Relaxed point defects in InSe (P-3m1)

Each is one defect in a periodic cell, named by the atoms that it adds and removes. Nearby atoms may have rearranged, and its site needn't be the most stable one. Unless it was free, the lattice is the bulk crystal's, which may come from another functional.

One In vacancy (In23Se24, charge -1), relaxed in r2SCAN+rVV10:
47
Lattice="8.0608 0 -8.361 -4.0304 6.9808 -8.361 4.0304 6.9808 8.361" pbc="T T T"
Se 3.992 4.662 -11.122
Se 6.059 8.107 -11.121
Se 2.043 8.168 -11.121
In 5.98 3.54 -9.768
In 0.08 7.014 -9.767
In 4.033 6.981 -9.817
In 6.037 10.389 -9.764
In 2.024 3.469 -6.989
In 6.007 3.539 -7.015
In 0.061 6.99 -7.017
In 4.03 6.979 -6.998
In 8.074 6.998 -6.988
In 6.023 10.408 -7.012
In 1.993 10.476 -6.987
Se 8.057 2.034 -6.364
Se -2.267 5.966 -6.365
Se 6.302 12.942 -6.372
Se 4.027 2.299 -5.726
Se 2.029 5.79 -5.703
Se 6.06 5.843 -5.701
Se -0.023 9.325 -5.727
Se 4.001 9.305 -5.701
Se 8.091 9.316 -5.722
Se -0.03 4.647 -2.7
Se 8.083 4.634 -2.693
Se 4.063 4.657 -2.719
Se 2.004 8.116 -2.72
Se 6.028 8.172 -2.719
Se 4.038 11.663 -2.695
Se 1.763 1.023 -2.067
Se 10.325 7.993 -2.07
Se 0.003 11.921 -2.073
In 6.067 3.487 -1.428
In 2.038 3.554 -1.413
In -0.009 6.964 -1.43
In 4.032 6.981 -1.418
In 7.997 6.972 -1.409
In 2.056 10.421 -1.411
In 6.037 10.49 -1.427
In 2.026 3.568 1.339
In 7.981 6.951 1.342
In 2.079 10.419 1.341
In 4.029 6.98 1.403
Se 2.003 5.848 2.701
Se 6.022 5.796 2.704
Se 4.066 9.3 2.703
In 4.032 6.979 8.314

One In vacancy (In23Se24, charge -3), relaxed in r2SCAN+rVV10:
47
Lattice="8.0608 0 -8.361 -4.0304 6.9808 -8.361 4.0304 6.9808 8.361" pbc="T T T"
Se 4.007 4.656 -11.083
Se 6.063 8.124 -11.071
Se 2.036 8.164 -11.076
In 6.014 3.46 -9.786
In -0.007 7.027 -9.78
In 4.037 6.979 -9.829
In 6.109 10.466 -9.779
In 2.03 3.467 -7.003
In 6.099 3.484 -7.006
In -0.042 6.931 -6.999
In 4.029 6.979 -7.042
In 8.063 7.011 -7.002
In 1.978 10.466 -7
In 6.023 10.534 -6.998
Se 8.049 2.221 -5.909
Se -2.083 5.865 -5.866
Se 6.12 12.847 -5.886
Se 4.041 2.324 -5.756
Se 2.046 5.802 -5.757
Se 6.04 5.849 -5.753
Se -0.02 9.298 -5.755
Se 4.002 9.29 -5.761
Se 8.06 9.324 -5.752
Se 0.008 4.634 -2.668
Se 4.056 4.668 -2.673
Se 8.082 4.663 -2.661
Se 2.023 8.123 -2.668
Se 6.026 8.154 -2.671
Se 4.017 11.641 -2.666
Se 1.945 1.116 -2.514
Se 10.156 8.097 -2.502
Se 0.007 11.715 -2.538
In 2.044 3.444 -1.403
In 6.076 3.496 -1.426
In 0 6.953 -1.428
In 4.035 6.979 -1.391
In 8.088 7.019 -1.395
In 1.968 10.481 -1.399
In 6.032 10.491 -1.429
In 1.944 3.488 1.377
In 8.081 6.924 1.385
In 4.023 6.976 1.398
In 2.043 10.535 1.383
Se 1.996 5.845 2.648
Se 4.055 9.299 2.645
Se 6.017 5.795 2.655
In 4.035 6.969 8.179

One In vacancy (In23Se24, charge -2, atomic moments summing to 0.7 μB), relaxed in r2SCAN+rVV10:
47
Lattice="8.0608 0 -8.361 -4.0304 6.9808 -8.361 4.0304 6.9808 8.361" pbc="T T T"
Se 3.988 4.667 -11.108
Se 6.061 8.101 -11.108
Se 2.052 8.172 -11.109
In 5.983 3.508 -9.781
In 0.056 7.026 -9.779
In 4.036 6.981 -9.819
In 6.065 10.408 -9.78
In 2.033 3.463 -6.991
In 6.041 3.526 -7.013
In 0.035 6.963 -7.012
In 4.029 6.979 -7.009
In 8.075 7.012 -6.989
In 6.013 10.448 -7.012
In 1.98 10.469 -6.99
Se 8.056 2.13 -6.165
Se -2.179 5.917 -6.162
Se 6.216 12.896 -6.177
Se 4.035 2.303 -5.737
Se 2.042 5.788 -5.717
Se 6.056 5.854 -5.72
Se -0.024 9.313 -5.736
Se 3.993 9.297 -5.72
Se 8.079 9.326 -5.735
Se -0.019 4.639 -2.689
Se 8.083 4.644 -2.688
Se 4.067 4.665 -2.702
Se 2.009 8.107 -2.702
Se 6.018 8.17 -2.706
Se 4.031 11.656 -2.688
Se 1.848 1.067 -2.252
Se 10.238 8.045 -2.267
Se 0.005 11.827 -2.265
In 2.045 3.516 -1.412
In 6.076 3.493 -1.429
In -0.008 6.952 -1.428
In 4.033 6.981 -1.409
In 8.025 6.993 -1.413
In 2.024 10.437 -1.413
In 6.03 10.493 -1.429
In 1.995 3.55 1.356
In 8.008 6.934 1.354
In 4.027 6.98 1.401
In 2.079 10.456 1.355
Se 6.012 5.79 2.688
Se 2.003 5.856 2.688
Se 4.07 9.296 2.688
In 4.03 6.98 8.317

One Se vacancy (In24Se23, charge +2), relaxed in r2SCAN+rVV10:
47
Lattice="8.0608 0 -8.361 -4.0304 6.9808 -8.361 4.0304 6.9808 8.361" pbc="T T T"
In 4.019 6.62 -15.523
Se 3.985 4.683 -10.992
Se 2.036 8.164 -10.999
Se 6.019 8.16 -10.993
In 6.061 3.479 -9.948
In 0.039 6.975 -9.743
In 4.027 7.006 -9.699
In 6.028 10.463 -9.692
In 5.732 3.674 -7.177
In -0.013 6.989 -6.966
In 8.054 6.965 -6.958
In 1.972 3.51 -6.93
In 3.992 7.022 -6.912
In 6.024 10.425 -6.905
In 2.057 10.481 -6.917
Se 4.069 2.341 -5.696
Se -2.052 5.841 -5.689
Se 1.985 5.835 -5.662
Se 6.042 5.774 -5.682
Se -0.045 9.325 -5.682
Se 8.057 9.276 -5.657
Se 6.067 12.828 -5.677
Se 4.021 9.311 -5.595
Se 2.063 1.147 -2.717
Se -0.006 4.713 -2.721
Se 10.034 8.111 -2.722
Se 8.068 4.627 -2.639
Se 4.077 4.685 -2.639
Se 6.042 8.144 -2.642
Se 2.012 8.151 -2.628
Se 0.001 11.589 -2.615
Se 4.031 11.634 -2.633
In 2.001 3.494 -1.583
In -0.014 7.021 -1.375
In 4.029 7.009 -1.358
In 8.032 6.954 -1.386
In 6.025 10.456 -1.357
In 6.066 3.487 -1.345
In 2.042 10.463 -1.346
In 2.331 3.674 1.188
In 4.069 7.01 1.431
In 8.064 6.981 1.392
In 2.022 10.42 1.441
Se 2.015 5.777 2.675
Se 6.07 5.831 2.702
Se 4.035 9.304 2.741
In 4.036 7.009 6.79

One Se vacancy (In24Se23, charge -2), relaxed in r2SCAN+rVV10:
47
Lattice="8.0608 0 -8.361 -4.0304 6.9808 -8.361 4.0304 6.9808 8.361" pbc="T T T"
In 4.354 7.27 -15.231
Se 3.997 4.658 -11.088
Se 1.997 8.161 -11.033
Se 6.007 8.156 -11.03
In -0.054 7 -9.771
In 3.999 6.955 -9.791
In 6.064 10.501 -9.788
In 5.982 3.517 -9.634
In 2.152 3.494 -6.957
In 0.011 7.005 -6.978
In 8.059 6.966 -6.965
In 4.038 7.051 -7.015
In 1.905 10.489 -6.965
In 6.117 10.604 -6.996
In 6.476 3.611 -6.801
Se -0.15 9.334 -5.781
Se 8.093 9.335 -5.76
Se 4.027 9.419 -5.799
Se 6.212 12.943 -5.768
Se 4.226 2.402 -5.745
Se -1.881 5.693 -5.695
Se 2.058 5.85 -5.741
Se 5.988 6.002 -5.651
Se -0.006 11.601 -2.77
Se 1.983 1.138 -2.692
Se -0.038 4.626 -2.671
Se 8.017 4.64 -2.654
Se 1.995 8.108 -2.658
Se 10.095 8.162 -2.661
Se 3.899 4.589 -2.569
Se 6.012 8.141 -2.606
Se 4.035 11.625 -2.646
In 5.983 3.492 -1.378
In -0.039 6.923 -1.403
In 3.99 6.936 -1.362
In 8.097 7.003 -1.416
In 1.976 10.463 -1.445
In 6.072 10.492 -1.377
In 1.862 3.398 -1.217
In 2.077 10.439 1.336
In 3.983 6.88 1.414
In 8.17 7.053 1.372
In 1.288 3.042 1.542
Se 1.953 5.662 2.575
Se 6.112 5.851 2.611
Se 4.105 9.253 2.58
In 4.019 6.902 7.038

One Se vacancy (In24Se23, charge -4), relaxed in r2SCAN+rVV10:
47
Lattice="8.0608 0 -8.361 -4.0304 6.9808 -8.361 4.0304 6.9808 8.361" pbc="T T T"
In 3.981 7.472 -15.017
Se 2.026 8.085 -11.103
Se 6.015 8.12 -11.11
Se 4.294 4.507 -10.693
In 6.113 10.473 -9.885
In 4.036 6.941 -9.777
In -0.055 7.003 -9.809
In 6.39 3.311 -9.021
In 1.806 10.488 -7.157
In 7.977 7.04 -7.06
In 5.987 10.526 -7.106
In 1.971 3.473 -6.962
In -0.092 6.999 -7.019
In 3.966 7.028 -7.015
In 6.731 3.148 -5.889
Se 3.901 9.417 -5.901
Se 1.947 5.838 -5.768
Se 5.978 6.01 -5.778
Se -0.054 9.306 -5.779
Se 7.992 9.391 -5.813
Se 3.882 2.277 -5.715
Se -2.024 5.804 -5.706
Se 5.945 12.721 -5.746
Se 4.135 4.695 -2.973
Se 0.019 11.599 -2.846
Se 8.099 4.677 -2.73
Se 2.027 8.141 -2.736
Se 6.123 8.198 -2.674
Se 4.075 11.62 -2.671
Se 1.976 1.165 -2.641
Se 0.041 4.549 -2.519
Se 10.205 8.175 -2.479
In 6.013 3.502 -1.577
In 4.08 6.927 -1.563
In 0.004 6.922 -1.48
In 1.982 10.489 -1.49
In 8.161 7.011 -1.396
In 6.107 10.49 -1.355
In 2.264 3.544 -1.269
In 3.92 6.99 1.219
In 1.923 10.573 1.295
In 8.019 6.997 1.385
In 1.536 3.317 1.529
Se 5.906 5.803 2.489
Se 1.962 5.939 2.532
Se 3.907 9.308 2.519
In 4.121 6.825 7.217

One Se vacancy (In24Se23, charge -3, atomic moments summing to 0.6 μB), relaxed in r2SCAN+rVV10:
47
Lattice="8.0608 0 -8.361 -4.0304 6.9808 -8.361 4.0304 6.9808 8.361" pbc="T T T"
In 4.177 7.425 -15.148
Se 4.009 4.653 -11.11
Se 6.021 8.147 -11.055
Se 2.004 8.167 -11.054
In 4.008 6.945 -9.816
In -0.07 7.016 -9.804
In 6.073 10.499 -9.819
In 5.99 3.512 -9.565
In 2.106 3.493 -6.992
In 8.051 6.947 -6.979
In -0.011 7.008 -7.01
In 4.053 6.993 -7.032
In 1.968 10.475 -6.984
In 6.098 10.565 -7.027
In 6.523 3.393 -6.696
Se 2.037 5.838 -5.775
Se 8.076 9.326 -5.786
Se 4.058 9.356 -5.814
Se 4.099 2.375 -5.725
Se -1.941 5.754 -5.748
Se 5.998 5.935 -5.69
Se 0.001 9.301 -5.747
Se 6.122 12.844 -5.741
Se -0.008 11.592 -2.807
Se 1.959 1.156 -2.685
Se -0.028 4.611 -2.659
Se 8.031 4.659 -2.668
Se 2.01 8.106 -2.658
Se 10.103 8.176 -2.66
Se 4.023 11.628 -2.666
Se 3.922 4.604 -2.582
Se 6.03 8.139 -2.627
In 1.961 10.471 -1.46
In 5.999 3.504 -1.399
In -0.028 6.908 -1.419
In 4.015 6.942 -1.367
In 8.124 7.025 -1.408
In 6.074 10.497 -1.414
In 1.883 3.407 -1.153
In 2.034 10.488 1.323
In 4.007 6.948 1.411
In 8.153 7.04 1.39
In 1.432 3.126 1.702
Se 2.002 5.797 2.607
Se 6.095 5.838 2.601
Se 4.065 9.318 2.576
In 4.01 6.889 7.092

One interstitial In atom (In25Se24, charge +3), relaxed in r2SCAN+rVV10:
49
Lattice="8.0608 0 -8.361 -4.0304 6.9808 -8.361 4.0304 6.9808 8.361" pbc="T T T"
In 4.001 6.975 -15.923
In 4.037 6.975 -12.546
Se 4.017 4.811 -10.757
Se 2.174 8.077 -10.757
Se 5.941 8.055 -10.777
In 6.148 3.454 -9.766
In -0.067 6.911 -9.768
In 6.032 10.565 -9.761
In 4.064 6.988 -9.172
In 5.95 3.521 -6.971
In 0.073 7.047 -6.97
In 6.064 10.374 -6.97
In 1.988 3.508 -6.905
In 8.062 6.923 -6.901
In 2.067 10.493 -6.926
In 4.037 6.986 -6.438
Se 8.079 2.165 -5.972
Se -2.169 5.88 -5.978
Se 6.159 12.884 -5.955
Se 4.023 2.342 -5.663
Se 0.035 9.317 -5.688
Se 8.041 9.277 -5.666
Se 6.142 5.722 -5.525
Se 1.892 5.779 -5.542
Se 4.058 9.443 -5.53
Se 2.142 1.196 -2.831
Se 9.984 8.234 -2.849
Se -0.022 11.496 -2.84
Se 0.015 4.636 -2.707
Se 4.077 4.651 -2.671
Se 8.085 4.681 -2.703
Se 1.986 8.104 -2.664
Se 6.023 8.185 -2.675
Se 4.002 11.618 -2.682
In 2.049 3.465 -1.464
In 8.068 7.034 -1.466
In 6.101 3.607 -1.357
In 4.033 6.981 -1.395
In 1.968 10.446 -1.443
In 0.079 6.876 -1.33
In 5.938 10.45 -1.335
In 2.128 3.504 1.327
In 7.988 7.083 1.323
In 1.965 10.35 1.348
In 4.033 6.972 1.387
Se 2.044 5.768 2.668
Se 6.081 5.854 2.657
Se 3.989 9.304 2.661
In 4.028 6.972 6.429

One interstitial In atom (In25Se24, charge -1), relaxed in r2SCAN+rVV10:
49
Lattice="8.0608 0 -8.361 -4.0304 6.9808 -8.361 4.0304 6.9808 8.361" pbc="T T T"
In 3.86 6.994 -15.293
Se 2.171 8.262 -11.115
Se 3.983 4.713 -10.949
Se 6.067 8.212 -10.93
In 0.072 7.059 -10.037
In 6 3.575 -9.684
In 4.036 7.041 -9.69
In 6.086 10.553 -9.679
In 0.182 5.401 -7.586
In -1.343 7.989 -7.618
In 6.015 3.532 -6.904
In 3.935 6.937 -6.918
In 8.027 7.058 -6.903
In 1.915 10.438 -6.944
In 5.981 10.466 -6.899
In 2.192 3.284 -6.838
Se 8.044 2.41 -5.693
Se -2.085 5.838 -5.738
Se 6.024 5.863 -5.668
Se 3.947 9.281 -5.699
Se 2.07 5.687 -5.614
Se 7.965 9.339 -5.583
Se -0.102 9.457 -5.643
Se 5.973 12.743 -5.561
Se 4.182 2.231 -5.5
Se 1.937 1.286 -2.813
Se 4.038 11.57 -2.797
Se 2.016 8.148 -2.671
Se -0.062 4.729 -2.61
Se 4.033 4.679 -2.629
Se 8.087 4.733 -2.566
Se 6.035 8.16 -2.587
Se 10.049 8.251 -2.609
Se 0.011 11.722 -2.61
In 6.054 3.532 -1.359
In 1.978 3.555 -1.357
In 4.004 6.994 -1.356
In 2.035 10.494 -1.399
In 0.03 7.045 -1.328
In 8.081 7.065 -1.311
In 6.013 10.49 -1.296
In 3.991 6.993 1.432
In 1.921 10.412 1.4
In 1.935 3.807 1.47
In 8.072 6.968 1.47
Se 6.017 5.816 2.653
Se 4 9.295 2.688
Se 1.97 6.032 2.844
In 4.048 7.095 6.995

One interstitial In atom (In25Se24, charge -3), loosely relaxed in r2SCAN+rVV10:
49
Lattice="8.0608 0 -8.361 -4.0304 6.9808 -8.361 4.0304 6.9808 8.361" pbc="T T T"
In 4.066 6.555 -15.489
In 5.659 7.03 -13.132
Se 2.194 8.291 -11.297
Se 3.686 4.857 -11.238
Se 6.147 8.205 -10.628
In 5.955 3.674 -10.477
In 0.151 7.171 -9.829
In 3.883 7.016 -9.746
In 6.159 10.71 -9.629
In 5.893 3.569 -7.623
In 1.921 10.422 -7.084
In 1.89 3.466 -7.024
In -0.32 6.821 -7.019
In 3.922 6.944 -6.997
In 5.987 10.528 -6.86
In 8.153 7.177 -6.751
Se 7.831 2.299 -6.324
Se 6.053 5.759 -6.008
Se 4.034 2.417 -5.929
Se 1.94 5.8 -5.785
Se 3.926 9.286 -5.788
Se 5.802 12.894 -5.759
Se 0.025 9.262 -5.699
Se 7.926 9.444 -5.46
Se -1.023 4.746 -4.322
Se 10.076 8.125 -2.955
Se 2.089 1.213 -2.911
Se 4.181 4.672 -2.944
Se 8.162 4.709 -2.665
Se 6.019 8.202 -2.726
Se 2.122 8.3 -2.727
Se 0.077 11.637 -2.667
Se 3.923 11.73 -2.65
In 4.031 6.91 -1.554
In 6.103 3.516 -1.52
In 8.115 7.116 -1.534
In 2.487 3.343 -1.428
In 5.921 10.551 -1.436
Se 0.292 4.786 -1.239
In 0.342 7.386 -1.098
In 2.052 10.58 -1.12
In 3.943 6.824 1.202
In 7.972 7.075 1.226
In 2.043 3.363 1.301
In 1.732 11.109 1.717
Se 3.883 9.147 2.301
Se 6.015 5.805 2.474
Se 2.027 5.674 2.624
In 4.086 7.119 6.834

One interstitial In atom (In25Se24, charge +2, atomic moments summing to 0.6 μB), relaxed in r2SCAN+rVV10:
49
Lattice="8.0608 0 -8.361 -4.0304 6.9808 -8.361 4.0304 6.9808 8.361" pbc="T T T"
In 4.012 6.967 -15.868
In 4.037 6.974 -12.547
Se 5.992 8.066 -10.754
Se 3.994 4.759 -10.732
Se 2.13 8.139 -10.735
In 6.119 3.451 -9.754
In -0.054 6.936 -9.754
In 6.055 10.548 -9.753
In 4.05 6.995 -9.227
In 5.978 3.523 -6.981
In 0.062 7.023 -6.981
In 6.045 10.391 -6.982
In 1.976 3.487 -6.891
In 8.072 6.929 -6.882
In 2.052 10.507 -6.892
In 4.036 6.984 -6.493
Se 8.101 2.216 -5.996
Se -2.124 5.822 -6.004
Se 6.106 12.871 -5.977
Se 4.037 2.331 -5.686
Se 0.012 9.303 -5.691
Se 8.045 9.298 -5.684
Se 1.905 5.776 -5.558
Se 6.132 5.731 -5.535
Se 4.055 9.425 -5.535
Se 2.131 1.201 -2.814
Se 9.991 8.223 -2.837
Se -0.014 11.514 -2.835
Se 0 4.647 -2.683
Se 4.094 4.662 -2.683
Se 8.084 4.66 -2.685
Se 1.992 8.08 -2.684
Se 6.011 8.191 -2.685
Se 4.023 11.634 -2.679
In 2.06 3.488 -1.477
In 8.054 7.028 -1.484
In 1.986 10.428 -1.478
In 4.034 6.98 -1.398
In 6.089 3.617 -1.314
In 0.086 6.894 -1.303
In 5.935 10.437 -1.309
In 2.128 3.519 1.303
In 7.981 7.064 1.297
In 1.978 10.34 1.304
In 4.032 6.973 1.39
Se 2.054 5.766 2.68
Se 6.075 5.874 2.675
Se 3.971 9.294 2.674
In 4.03 6.976 6.482

One interstitial In atom (In25Se24, charge -2, atomic moments summing to 0.6 μB), loosely relaxed in r2SCAN+rVV10:
49
Lattice="8.0608 0 -8.361 -4.0304 6.9808 -8.361 4.0304 6.9808 8.361" pbc="T T T"
In 3.938 6.882 -15.388
In 5.657 6.625 -13.23
Se 3.742 4.856 -11.2
Se 2.083 8.252 -11.248
Se 6.05 8.204 -10.913
In 5.949 3.639 -10.317
In 3.891 7.06 -9.764
In 0.104 7.123 -9.746
In 6.088 10.643 -9.718
In 5.905 3.593 -7.481
In 1.984 3.489 -7.052
In 1.946 10.433 -7.091
In 3.945 6.993 -7.008
In -0.268 6.839 -6.933
In 8.113 7.198 -6.868
In 6.038 10.498 -6.932
Se 7.881 2.465 -6.117
Se 6.048 5.824 -5.962
Se 4.051 2.382 -5.878
Se 1.995 5.799 -5.779
Se 3.972 9.326 -5.795
Se 5.794 12.862 -5.812
Se 0.07 9.304 -5.675
Se 8.019 9.475 -5.548
Se -0.959 4.593 -4.208
Se 4.137 4.652 -2.951
Se 2.045 1.2 -2.798
Se 10.087 8.109 -2.84
Se 6.014 8.219 -2.779
Se 2.07 8.294 -2.817
Se 8.116 4.713 -2.717
Se 0.043 11.678 -2.651
Se 3.92 11.731 -2.648
In 3.993 6.935 -1.644
In 6.078 3.521 -1.53
In 8.052 7.088 -1.533
In 5.926 10.54 -1.46
In 2.445 3.381 -1.387
In 0.195 7.44 -1.243
In 2.021 10.544 -1.207
Se 0.269 4.833 -1.145
In 3.96 6.826 1.107
In 7.923 7.067 1.224
In 2.098 3.428 1.357
In 2.024 10.892 1.675
Se 4.027 9.105 2.318
Se 5.978 5.807 2.469
Se 2.024 5.792 2.57
In 4.072 7.083 6.903

One interstitial Se atom (In24Se25, charge +2), loosely relaxed in r2SCAN+rVV10:
49
Lattice="8.0608 0 -8.361 -4.0304 6.9808 -8.361 4.0304 6.9808 8.361" pbc="T T T"
In 3.906 7.055 -15.263
Se 4.013 4.664 -11.077
Se 2.199 8.285 -11.129
Se 6.084 8.145 -11.049
In 0.288 6.745 -10.604
In 6.033 3.502 -9.793
In 4.107 6.954 -9.789
In 6.017 10.466 -9.779
Se -1.385 7.012 -8.505
In 1.955 3.473 -7.04
In 6.021 3.525 -7.002
In 4.074 7.017 -7.024
In 6.031 10.495 -6.999
In 8.044 7.009 -6.937
In 2.041 10.542 -6.924
In 0.007 7.159 -6.082
Se 3.99 2.367 -5.749
Se 8.029 2.378 -5.668
Se 2.115 5.784 -5.703
Se 6.025 5.827 -5.711
Se 4.027 9.301 -5.734
Se 8.036 9.356 -5.715
Se 5.951 12.802 -5.686
Se -2.132 5.764 -5.621
Se 0.008 9.615 -5.462
Se 4.018 11.326 -2.922
Se 9.974 8.205 -2.781
Se 8.023 4.64 -2.665
Se 0.013 4.672 -2.662
Se 4.017 4.682 -2.668
Se 6.017 8.104 -2.724
Se 1.979 8.158 -2.655
Se -0.023 11.694 -2.642
Se 2.005 1.182 -2.284
In 6.076 10.405 -1.461
In -0.001 6.999 -1.354
In 4.008 7.024 -1.395
In 8.021 6.986 -1.447
In 1.979 10.505 -1.383
In 5.997 3.569 -1.339
In 2.029 3.72 -1.276
In 8.038 7.031 1.333
In 3.996 7.004 1.395
In 2.036 10.425 1.397
In 1.976 3.573 1.491
Se 1.994 5.903 2.725
Se 6.048 5.907 2.656
Se 4.049 9.32 2.693
In 3.671 6.95 7.031

One interstitial Se atom (In24Se25, charge +4), relaxed in r2SCAN+rVV10:
49
Lattice="8.0608 0 -8.361 -4.0304 6.9808 -8.361 4.0304 6.9808 8.361" pbc="T T T"
In 4.072 6.984 -15.902
Se 4.04 6.973 -12.548
Se 4.007 4.809 -10.777
Se 2.164 8.081 -10.837
Se 5.896 8.048 -10.746
In 6.128 3.448 -9.781
In -0.071 6.91 -9.78
In 6.037 10.574 -9.786
In 3.989 6.98 -9.193
In 5.971 3.525 -6.951
In 0.078 7.049 -6.958
In 6.06 10.362 -6.952
In 1.99 3.534 -6.913
In 8.035 6.92 -6.889
In 2.077 10.467 -6.912
In 4.018 6.967 -6.454
Se 8.093 2.169 -5.953
Se 6.204 12.887 -5.986
Se -2.164 5.878 -5.899
Se 4.017 2.349 -5.692
Se 0.041 9.319 -5.677
Se 8.047 9.27 -5.674
Se 6.126 5.723 -5.508
Se 1.883 5.77 -5.515
Se 4.071 9.415 -5.522
Se 2.152 1.209 -2.858
Se 9.999 8.231 -2.862
Se -0.033 11.524 -2.848
Se 0.018 4.629 -2.679
Se 4.065 4.641 -2.652
Se 8.077 4.687 -2.696
Se 6.029 8.172 -2.668
Se 3.995 11.615 -2.692
Se 1.975 8.113 -2.636
In 2.044 3.443 -1.458
In 8.09 7.036 -1.476
In 1.957 10.473 -1.453
In 6.1 3.591 -1.361
In 4.026 6.98 -1.392
In 5.942 10.447 -1.364
In 0.058 6.885 -1.331
In 8.01 7.07 1.327
In 2.128 3.51 1.352
In 4.044 6.976 1.382
In 1.965 10.364 1.357
Se 6.092 5.846 2.633
Se 4.002 9.314 2.644
Se 2.038 5.785 2.658
In 4.049 6.991 6.443

One interstitial Se atom (In24Se25, charge -2), relaxed in r2SCAN+rVV10:
49
Lattice="8.0608 0 -8.361 -4.0304 6.9808 -8.361 4.0304 6.9808 8.361" pbc="T T T"
In 3.816 6.882 -15.46
Se 2.073 8.193 -11.073
Se 3.986 4.676 -10.956
Se 6.036 8.147 -10.825
In -0.093 7.035 -10.046
In 6.045 3.533 -9.722
In 3.946 6.979 -9.654
In 6.081 10.542 -9.666
In 0.196 6.844 -7.084
In 6.146 3.491 -6.958
In 2.025 3.556 -6.864
In 3.982 6.918 -6.869
In 8.129 6.975 -6.881
In 1.974 10.38 -6.933
In 6.008 10.531 -6.881
Se 4.1 2.35 -5.751
Se 8.113 2.336 -5.756
Se 6.08 5.821 -5.69
Se -2.042 5.852 -5.749
Se -0.03 9.268 -5.748
Se 4.028 9.266 -5.669
Se 8.025 9.33 -5.682
Se 5.956 12.742 -5.454
Se 2.102 5.763 -5.437
Se 2.019 1.169 -3.447
Se -0.067 4.686 -2.719
Se 4.145 4.665 -2.678
Se 10.016 8.229 -2.687
Se 3.979 11.546 -2.674
Se 0.011 11.558 -2.717
Se 8.094 4.685 -2.591
Se 2.022 8.101 -2.597
Se 6.049 8.152 -2.444
In 2.024 3.377 -1.696
In 6.085 3.475 -1.339
In 0.04 6.92 -1.305
In 3.997 6.91 -1.287
In 8.146 6.99 -1.282
In 1.977 10.446 -1.346
In 5.999 10.548 -1.281
Se 2.018 1.149 -0.186
In 2.033 3.724 1.261
In 1.958 10.549 1.419
In 8.11 6.935 1.495
In 3.961 6.957 1.491
Se 6.03 5.756 2.619
Se 3.977 9.35 2.617
Se 2.01 5.912 2.908
In 4.136 7.046 6.656

One interstitial Se atom (In24Se25, charge -4), loosely relaxed in r2SCAN+rVV10:
49
Lattice="8.0608 0 -8.361 -4.0304 6.9808 -8.361 4.0304 6.9808 8.361" pbc="T T T"
In 3.537 7.296 -15.454
Se 2.033 7.995 -11.051
Se 6.02 8.121 -10.978
Se 4.237 4.477 -10.847
In -0.176 6.925 -10.029
In 4.049 6.85 -9.78
In 6.149 10.462 -9.737
In 6.498 3.307 -9.592
In -0.319 7.035 -7.258
In 1.897 10.408 -7.106
In 3.943 6.913 -7.033
In 8.044 6.986 -7.044
In 6.056 10.531 -6.958
In 1.982 3.471 -6.938
In 6.222 3.302 -6.824
Se -2.266 5.948 -5.857
Se 1.845 5.851 -5.856
Se 3.979 9.274 -5.871
Se 6.022 5.834 -5.805
Se 8.047 9.297 -5.724
Se 4.019 2.371 -5.646
Se 0.112 9.113 -5.641
Se 5.901 12.607 -5.415
Se 7.914 2.478 -4.97
Se 2.072 0.874 -3.234
Se -0.02 11.302 -2.953
Se 4.186 4.66 -2.884
Se 0.008 4.687 -2.807
Se 2.117 8.077 -2.673
Se 6.289 8.109 -2.63
Se 4.106 11.411 -2.642
Se 8.118 4.712 -2.465
Se 10.257 8.043 -2.55
In 5.994 3.392 -1.516
In 0.04 6.946 -1.461
In 4.203 6.931 -1.489
In 1.971 10.435 -1.445
In 6.16 10.391 -1.335
In 8.269 7.02 -1.183
In 2.139 4.636 -0.967
Se 1.585 2.195 -0.115
In 4.011 6.975 1.286
In 1.898 10.6 1.333
In 8.106 6.944 1.589
In 1.894 3.394 2.16
Se 5.948 5.701 2.58
Se 3.918 9.333 2.579
Se 2.003 5.965 2.744
In 4.437 6.663 6.877

One interstitial Se atom (In24Se25, charge +3, atomic moments summing to 0.7 μB), relaxed in r2SCAN+rVV10:
49
Lattice="8.0608 0 -8.361 -4.0304 6.9808 -8.361 4.0304 6.9808 8.361" pbc="T T T"
In 4.165 6.903 -15.863
Se 4.052 6.96 -12.537
Se 3.977 4.87 -10.787
Se 5.838 8.061 -10.783
Se 2.011 8.216 -10.737
In 6.092 3.474 -9.773
In -0.11 6.968 -9.752
In 5.997 10.582 -9.784
In 3.879 7.071 -9.226
In 0.124 6.993 -6.985
In 6.097 10.358 -6.957
In 2.028 3.517 -6.921
In 6.011 3.493 -6.944
In 8.063 6.924 -6.941
In 2.089 10.503 -6.832
In 4.056 6.977 -6.494
Se -2.009 5.747 -6.019
Se 8.125 2.107 -5.925
Se 6.258 12.867 -5.943
Se 4.049 2.348 -5.668
Se 0.05 9.27 -5.665
Se 8.114 9.269 -5.728
Se 6.16 5.727 -5.546
Se 1.951 5.756 -5.531
Se 4.115 9.412 -5.508
Se -0.079 11.53 -2.866
Se 2.084 1.222 -2.834
Se 9.964 8.233 -2.826
Se -0.013 4.624 -2.697
Se 1.963 8.08 -2.721
Se 3.991 11.667 -2.706
Se 4.038 4.657 -2.631
Se 8.011 4.691 -2.649
Se 6.023 8.183 -2.649
In 1.948 10.439 -1.547
In 2.011 3.461 -1.441
In 0.025 6.899 -1.385
In 3.994 6.994 -1.398
In 8.065 7.033 -1.43
In 5.912 10.478 -1.369
In 6.029 3.634 -1.246
In 2.038 10.321 1.23
In 2.151 3.474 1.366
In 4.071 6.96 1.381
In 8.047 7.054 1.377
Se 2.042 5.774 2.638
Se 4.027 9.297 2.618
Se 6.103 5.88 2.708
In 4.008 6.984 6.487
